Relaxed structures: P63/mmc TaS2(0001) on P63/mmc Nb4AlC3(0001)

12 cells of TaS2(0001) on 13 of Nb4AlC3(0001), with [01-10] along [7-5-20]; the film is strained by −1.8% and −1.8% in the plane and +1.7% along its normal. The learned potential PET-MAD placed the film on the substrate, for up to three pairs of terminations. DFT then relaxed up to 6 Å on each side of the interface, with the rest of the substrate held and the rest of the film rigid, and the same atoms of each slab alone.

The interface (13 Al, 39 C, 52 Nb, 48 S and 24 Ta atoms), relaxed in r2SCAN+rVV10:
176
Lattice="-3.1353 10.8609 0 -7.8382 -8.1457 0 0 0 34.56" pbc="T T F"
Al -7.833 -4.529 6.638
Al -4.698 -4.529 6.638
Al -9.401 -1.813 6.638
Al -6.266 -1.813 6.638
Al -3.13 -1.813 6.638
Al -7.833 0.902 6.638
Al -4.698 0.902 6.638
Al -1.563 0.902 6.638
Al -9.401 3.617 6.638
Al -6.266 3.617 6.638
Al -3.13 3.617 6.638
Al -4.698 6.332 6.638
Al -3.13 9.047 6.638
Nb -6.273 -5.43 8.846
Nb -7.84 -2.714 8.846
Nb -4.705 -2.714 8.846
Nb -9.408 0.001 8.846
Nb -6.273 0.001 8.846
Nb -3.138 0.001 8.846
Nb -0.002 0.001 8.846
Nb -7.84 2.716 8.846
Nb -4.705 2.716 8.846
Nb -1.57 2.716 8.846
Nb -6.273 5.431 8.846
Nb -3.138 5.431 8.846
Nb -4.705 8.147 8.846
C -7.84 -6.336 10.021
C -6.272 -3.621 10.021
C -7.84 -0.905 10.021
C -4.705 -0.905 10.021
C -1.569 -0.905 10.021
C -9.408 1.81 10.021
C -6.272 1.81 10.021
C -3.137 1.81 10.021
C -7.84 4.525 10.021
C -4.705 4.525 10.021
C -1.57 4.525 10.021
C -6.272 7.24 10.021
C -3.137 7.24 10.021
Nb -7.84 -4.525 11.321
Nb -4.705 -4.525 11.321
Nb -9.408 -1.81 11.321
Nb -6.273 -1.81 11.321
Nb -3.138 -1.81 11.321
Nb -7.84 0.906 11.321
Nb -4.705 0.906 11.321
Nb -1.57 0.906 11.321
Nb -9.408 3.621 11.321
Nb -6.273 3.621 11.321
Nb -3.138 3.621 11.321
Nb -4.705 6.336 11.321
Nb -3.138 9.051 11.321
C -6.266 -5.431 12.636
C -7.838 -2.706 12.634
C -4.695 -2.705 12.639
C -9.402 0.001 12.647
C -3.133 0.008 12.647
C -10.97 2.708 12.64
C -1.572 2.717 12.635
C -6.274 5.428 12.648
C -3.146 5.435 12.639
C -4.702 8.148 12.642
C -6.265 0.011 12.653
C -7.835 2.707 12.653
C -4.714 2.718 12.653
Nb -7.846 -6.339 13.965
Nb -6.257 -3.615 13.962
Nb -7.816 -0.896 13.995
Nb -4.688 -0.899 13.986
Nb -1.567 -0.905 13.986
Nb -9.409 1.807 13.992
Nb -6.27 1.817 14.039
Nb -3.146 1.831 13.994
Nb -7.842 4.513 13.992
Nb -4.704 4.541 13.988
Nb -1.572 4.544 13.963
Nb -6.262 7.242 13.987
Nb -3.136 7.253 13.987
C -7.837 -4.521 15.23
C -4.704 -4.523 15.271
C -9.406 -1.807 15.269
C -6.278 -1.79 15.282
C -3.136 -1.794 15.317
C -7.8 0.903 15.326
C -4.715 0.946 15.325
C -1.567 0.906 15.27
C -9.39 3.621 15.285
C -6.296 3.592 15.329
C -3.141 3.607 15.283
C -4.717 6.324 15.32
C -3.125 9.046 15.319
Nb -6.27 -5.403 16.375
Nb -7.864 -2.728 16.376
Nb -4.728 -2.681 16.382
Nb -10.935 2.716 16.396
Nb -1.533 2.702 16.375
Nb -3.15 5.395 16.392
Nb -4.706 8.14 16.423
Nb -9.377 -0.034 16.455
Nb -3.119 0.048 16.454
Nb -6.322 5.421 16.462
Nb -6.201 -0.028 16.552
Nb -7.906 2.671 16.572
Nb -4.703 2.795 16.556
S -7.67 0.517 18.52
S -4.409 1.253 18.529
S -6.674 3.7 18.522
S -2.048 -0.925 18.615
S -5.967 6.846 18.615
S -2.896 7.702 18.624
S -5.233 -1.861 18.681
S -9.952 2.791 18.683
S -3.565 4.548 18.693
S -6.024 -4.973 18.788
S -8.326 -2.727 18.792
S -1.277 2.309 18.792
Ta -5.782 0.018 20.179
Ta -8.055 2.315 20.18
Ta -4.925 3.138 20.184
Ta -3.375 -2.224 20.285
Ta -8.885 -0.871 20.27
Ta -2.6 0.892 20.271
Ta -7.265 5.451 20.265
Ta -4.187 6.337 20.285
Ta -3.356 9.501 20.283
Ta -7.283 -6.339 20.374
Ta -6.503 -3.133 20.368
Ta -1.834 4.082 20.377
S -5.201 -1.725 21.832
S -2.062 -0.893 21.831
S -7.566 0.514 21.76
S -4.466 1.34 21.758
S -9.853 2.684 21.834
S -6.735 3.613 21.759
S -3.712 4.51 21.837
S -6 6.812 21.832
S -2.864 7.697 21.832
S -5.941 -4.975 21.883
S -8.358 -2.655 21.887
S -1.323 2.239 21.891
S -7.822 -4.513 24.78
S -4.686 -3.608 24.78
S -7.038 -1.345 24.78
S -3.903 -0.44 24.78
S -0.767 0.465 24.78
S -9.389 0.918 24.78
S -6.254 1.823 24.78
S -3.119 2.728 24.78
S -8.606 4.085 24.78
S -5.47 4.99 24.78
S -2.335 5.896 24.78
S -4.686 8.158 24.78
Ta -7.301 -6.325 26.345
Ta -6.518 -3.157 26.345
Ta -3.382 -2.252 26.345
Ta -8.869 -0.894 26.345
Ta -5.734 0.011 26.345
Ta -2.599 0.916 26.345
Ta -8.085 2.274 26.345
Ta -4.95 3.179 26.345
Ta -1.815 4.084 26.345
Ta -7.301 5.441 26.345
Ta -4.166 6.346 26.345
Ta -3.382 9.514 26.345
S -7.825 -4.516 27.924
S -4.69 -3.611 27.924
S -7.041 -1.349 27.924
S -3.906 -0.443 27.924
S -0.771 0.462 27.924
S -9.393 0.914 27.924
S -6.257 1.819 27.924
S -3.122 2.724 27.924
S -8.609 4.082 27.924
S -5.474 4.987 27.924
S -2.338 5.892 27.924
S -4.69 8.155 27.924

The strained slab of P63/mmc TaS2(0001) alone (48 S and 24 Ta atoms), relaxed in r2SCAN+rVV10:
72
Lattice="-3.1353 10.8609 0 -7.8382 -8.1457 0 0 0 22.4" pbc="T T F"
S -5.997 -4.965 6.572
S -8.349 -2.702 6.572
S -5.214 -1.798 6.572
S -2.078 -0.892 6.572
S -7.564 0.466 6.572
S -4.43 1.371 6.572
S -1.294 2.275 6.572
S -9.917 2.729 6.572
S -6.781 3.633 6.572
S -3.645 4.539 6.572
S -5.997 6.801 6.572
S -2.862 7.705 6.572
Ta -7.306 -6.321 8.147
Ta -6.523 -3.154 8.147
Ta -3.387 -2.247 8.147
Ta -8.873 -0.89 8.147
Ta -5.737 0.013 8.147
Ta -2.604 0.918 8.147
Ta -8.091 2.276 8.147
Ta -4.954 3.183 8.147
Ta -1.818 4.086 8.147
Ta -7.305 5.444 8.147
Ta -4.172 6.349 8.147
Ta -3.386 9.516 8.147
S -6.001 -4.964 9.713
S -8.353 -2.701 9.713
S -5.218 -1.797 9.714
S -2.082 -0.891 9.714
S -7.568 0.467 9.713
S -4.434 1.372 9.713
S -1.299 2.276 9.713
S -9.921 2.729 9.714
S -6.785 3.634 9.713
S -3.649 4.54 9.713
S -6.002 6.803 9.713
S -2.866 7.706 9.713
S -7.84 -4.51 12.692
S -4.705 -3.605 12.692
S -7.057 -1.342 12.692
S -3.921 -0.437 12.692
S -0.786 0.468 12.692
S -9.408 0.92 12.692
S -6.273 1.826 12.692
S -3.137 2.731 12.692
S -8.624 4.088 12.692
S -5.489 4.993 12.692
S -2.354 5.898 12.692
S -4.705 8.161 12.692
Ta -7.32 -6.322 14.257
Ta -6.536 -3.154 14.257
Ta -3.401 -2.249 14.257
Ta -8.888 -0.891 14.257
Ta -5.752 0.014 14.257
Ta -2.617 0.919 14.257
Ta -8.104 2.276 14.257
Ta -4.969 3.181 14.257
Ta -1.833 4.086 14.257
Ta -7.32 5.444 14.257
Ta -4.185 6.349 14.257
Ta -3.401 9.517 14.257
S -7.844 -4.513 15.836
S -4.708 -3.608 15.836
S -7.06 -1.346 15.836
S -3.925 -0.441 15.836
S -0.789 0.464 15.836
S -9.411 0.917 15.836
S -6.276 1.822 15.836
S -3.141 2.727 15.836
S -8.627 4.085 15.836
S -5.492 4.99 15.836
S -2.357 5.895 15.836
S -4.708 8.158 15.836

The interface (13 Al, 39 C, 52 Nb, 48 S and 24 Ta atoms), relaxed in r2SCAN+rVV10:
176
Lattice="-3.1353 10.8609 0 -7.8382 -8.1457 0 0 0 34.56" pbc="T T F"
Nb -6.269 -5.432 6.715
Nb -7.836 -2.716 6.715
Nb -4.701 -2.716 6.715
Nb -9.404 -0.001 6.715
Nb -6.269 -0.001 6.715
Nb -3.133 -0.001 6.715
Nb -10.972 2.714 6.715
Nb -7.836 2.714 6.715
Nb -4.701 2.714 6.715
Nb -1.566 2.714 6.715
Nb -6.269 5.429 6.715
Nb -3.133 5.429 6.715
Nb -4.701 8.145 6.715
C -7.837 -4.527 7.824
C -4.702 -4.527 7.824
C -9.405 -1.812 7.824
C -6.27 -1.812 7.824
C -3.134 -1.812 7.824
C -7.837 0.903 7.824
C -4.702 0.903 7.824
C -1.567 0.903 7.824
C -9.405 3.619 7.824
C -6.27 3.619 7.824
C -3.134 3.619 7.824
C -4.702 6.334 7.824
C -3.135 9.049 7.824
Nb -7.837 -6.335 9.198
Nb -6.269 -3.62 9.198
Nb -7.837 -0.904 9.198
Nb -4.701 -0.904 9.198
Nb -1.566 -0.904 9.198
Nb -9.404 1.811 9.198
Nb -6.269 1.811 9.198
Nb -3.134 1.811 9.198
Nb -7.837 4.526 9.198
Nb -4.701 4.526 9.198
Nb -1.566 4.526 9.198
Nb -6.269 7.241 9.198
Nb -3.134 7.241 9.198
C -6.27 -5.433 10.495
C -7.837 -2.718 10.495
C -4.702 -2.718 10.495
C -9.405 -0.002 10.495
C -6.27 -0.002 10.495
C -3.134 -0.002 10.495
C -7.837 2.713 10.495
C -4.702 2.713 10.495
C -1.567 2.713 10.495
C -6.27 5.428 10.495
C -3.134 5.428 10.495
C -4.702 8.143 10.495
C -3.134 10.858 10.495
Nb -7.836 -4.528 11.828
Nb -4.702 -4.525 11.826
Nb -9.402 -1.809 11.825
Nb -6.268 -1.801 11.83
Nb -3.14 -1.812 11.83
Nb -7.835 0.911 11.829
Nb -4.7 0.907 11.833
Nb -1.568 0.9 11.833
Nb -9.404 3.618 11.827
Nb -6.264 3.621 11.829
Nb -3.126 3.613 11.831
Nb -4.701 6.332 11.828
Nb -3.141 9.05 11.828
C -7.825 -6.35 13.117
C -6.278 -3.626 13.113
C -7.832 -0.891 13.119
C -4.714 -0.905 13.131
C -1.572 -0.917 13.125
C -9.398 1.816 13.117
C -6.261 1.831 13.127
C -3.12 1.803 13.134
C -7.833 4.531 13.111
C -4.695 4.525 13.122
C -1.554 4.512 13.119
C -6.286 7.237 13.117
C -3.138 7.238 13.114
Nb -6.262 -5.437 14.327
Nb -7.837 -2.703 14.319
Nb -4.735 -2.719 14.322
Nb -9.408 0.008 14.318
Nb -6.275 0.037 14.325
Nb -3.14 -0.02 14.313
Nb -7.825 2.741 14.331
Nb -4.668 2.73 14.325
Nb -1.532 2.691 14.331
Nb -6.266 5.434 14.328
Nb -3.111 5.427 14.319
Nb -4.719 8.124 14.322
Nb -3.13 10.838 14.324
Al -9.381 -1.773 16.414
Al -7.939 1.003 16.436
Al -3.001 3.613 16.439
Al -4.682 6.237 16.421
Al -3.211 9.024 16.419
Al -4.667 -4.6 16.513
Al -7.704 -4.439 16.453
Al -3.199 -1.925 16.467
Al -6.263 -1.717 16.45
Al -1.546 0.868 16.52
Al -4.681 0.966 16.548
Al -6.311 3.609 16.511
Al -9.482 3.687 16.489
S -7.631 -7.007 18.523
S -3.77 -2.941 18.538
S -2.928 0.273 18.474
S -5.397 2.562 18.502
S -7.7 4.803 18.5
S -6.941 -3.876 18.586
S -6.147 -0.742 18.568
S -8.455 1.574 18.612
S -2.237 3.448 18.611
S -4.562 5.719 18.644
S -3.714 8.845 18.641
S -9.269 -1.586 18.678
Ta -4.817 0.688 20.124
Ta -6.385 -5.642 20.207
Ta -8.741 -3.389 20.246
Ta -5.572 -2.494 20.19
Ta -2.453 -1.541 20.171
Ta -7.932 -0.228 20.231
Ta -1.687 1.627 20.178
Ta -10.29 2.075 20.218
Ta -7.182 2.944 20.201
Ta -4.073 3.853 20.199
Ta -6.385 6.127 20.215
Ta -3.249 7.041 20.265
S -7.709 -6.977 21.742
S -3.742 -2.901 21.735
S -6.064 -0.666 21.726
S -3.002 0.264 21.699
S -5.349 2.457 21.72
S -7.687 4.759 21.741
S -6.881 -3.836 21.756
S -9.24 -1.572 21.79
S -8.456 1.597 21.765
S -2.239 3.39 21.755
S -4.573 5.659 21.771
S -3.784 8.883 21.762
S -8.205 -5.18 24.685
S -5.07 -4.275 24.685
S -7.421 -2.012 24.685
S -4.286 -1.107 24.685
S -1.151 -0.202 24.685
S -9.773 0.25 24.685
S -6.637 1.155 24.685
S -3.502 2.06 24.685
S -8.989 3.418 24.685
S -5.854 4.323 24.685
S -2.718 5.228 24.685
S -5.07 7.491 24.685
Ta -6.375 -5.63 26.25
Ta -8.726 -3.368 26.25
Ta -5.591 -2.463 26.25
Ta -2.455 -1.558 26.25
Ta -7.942 -0.2 26.25
Ta -4.807 0.705 26.25
Ta -1.672 1.61 26.25
Ta -10.294 2.063 26.25
Ta -7.158 2.968 26.25
Ta -4.023 3.873 26.25
Ta -6.375 6.136 26.25
Ta -3.239 7.041 26.25
S -8.202 -5.177 27.829
S -5.066 -4.272 27.829
S -7.418 -2.009 27.829
S -4.283 -1.104 27.829
S -1.147 -0.199 27.829
S -9.769 0.254 27.829
S -6.634 1.159 27.829
S -3.499 2.064 27.829
S -8.986 3.421 27.829
S -5.85 4.327 27.829
S -2.715 5.232 27.829
S -5.066 7.494 27.829
